Relaxed crystal structures

Sr3VO6 (Cm), relaxed in HSE06:
{"group": "Cm", "cell": {"a": 12.507, "b": 9.922, "c": 5.42, "beta": 90.74}, "sites": [["Sr", "2a", 0, 0, 0], ["Sr", "2a", 0.2045, 0, 0.5055], ["Sr", "4b", 0.0003, 0.3042, 0.4672], ["Sr", "4b", 0.2204, 0.3045, 0.9682], ["V", "2a", 0.4117, 0, 0.9151], ["V", "2a", 0.8042, 0, 0.4259], ["O", "2a", 0.4051, 0, 0.2308], ["O", "2a", 0.5383, 0, 0.8071], ["O", "2a", 0.677, 0, 0.3156], ["O", "2a", 0.8124, 0, 0.7416], ["O", "4b", 0.0967, 0.1632, 0.7535], ["O", "4b", 0.1149, 0.1631, 0.2145], ["O", "4b", 0.3509, 0.1368, 0.7858], ["O", "4b", 0.3642, 0.3628, 0.3011]]}

SrAg2V4O12 (P4/nbm), relaxed in HSE06:
{"group": "P4/nbm", "origin": 2, "cell": {"a": 10.633, "c": 5.06}, "sites": [["Ag", "4e", 0, 0, 0], ["Sr", "2a", 0.25, 0.25, 0], ["V", "8l", 0.5333, 0.25, 0.5], ["O", "8m", 0.1325, 0.8675, 0.3582], ["O", "16n", 0.052, 0.1854, 0.2678]]}

Ni2V4O9 (Cc), relaxed in HSE06:
{"group": "Cc", "cell": {"a": 9.533, "b": 4.981, "c": 12.489, "beta": 94.62}, "sites": [["Ni", "4a", 0, -0.0103, 0], ["Ni", "4a", 0.1719, 0.5028, 0.8241], ["V", "4a", 0.106, 0.4778, 0.0834], ["V", "4a", 0.2705, 0.0139, 0.4269], ["V", "4a", 0.3333, 0.0037, 0.6624], ["V", "4a", 0.4406, 0.5075, 0.7659], ["O", "4a", 0.0155, 0.3151, 0.7299], ["O", "4a", 0.0844, 0.1404, 0.3569], ["O", "4a", 0.1454, 0.3172, 0.969], ["O", "4a", 0.1873, 0.1756, 0.5654], ["O", "4a", 0.2509, 0.3575, 0.1863], ["O", "4a", 0.312, 0.19, 0.7961], ["O", "4a", 0.359, 0.3456, 0.3928], ["O", "4a", 0.4201, 0.1303, 0.0295], ["O", "4a", 0.4771, 0.2954, 0.6391]]}

VSbO5 (C2/c), relaxed in HSE06:
{"group": "C2/c", "cell": {"a": 7.234, "b": 8.518, "c": 7.236, "beta": 114.88}, "sites": [["V", "4e", 0, 0.3434, 0.25], ["Sb", "4a", 0, 0, 0], ["O", "4e", 0, 0.9262, 0.25], ["O", "8f", 0.0582, 0.221, 0.0993], ["O", "8f", 0.2034, 0.4569, 0.3925]]}

GaV3O8 (Cm), relaxed in PBE0:
{"group": "Cm", "cell": {"a": 11.888, "b": 3.7, "c": 6.458, "beta": 106.74}, "sites": [["Ga", "2a", 0, 0, 0], ["V", "2a", 0.1072, 0, 0.5783], ["V", "2a", 0.3009, 0, 0.0151], ["V", "2a", 0.4105, 0, 0.5909], ["O", "2a", 0.0767, 0, 0.3194], ["O", "2a", 0.1544, 0, 0.9621], ["O", "2a", 0.2571, 0, 0.6716], ["O", "2a", 0.3472, 0, 0.3293], ["O", "2a", 0.4631, 0, 0.9468], ["O", "2a", 0.5762, 0, 0.6107], ["O", "2a", 0.842, 0, 0.0246], ["O", "2a", 0.9531, 0, 0.6527]]}
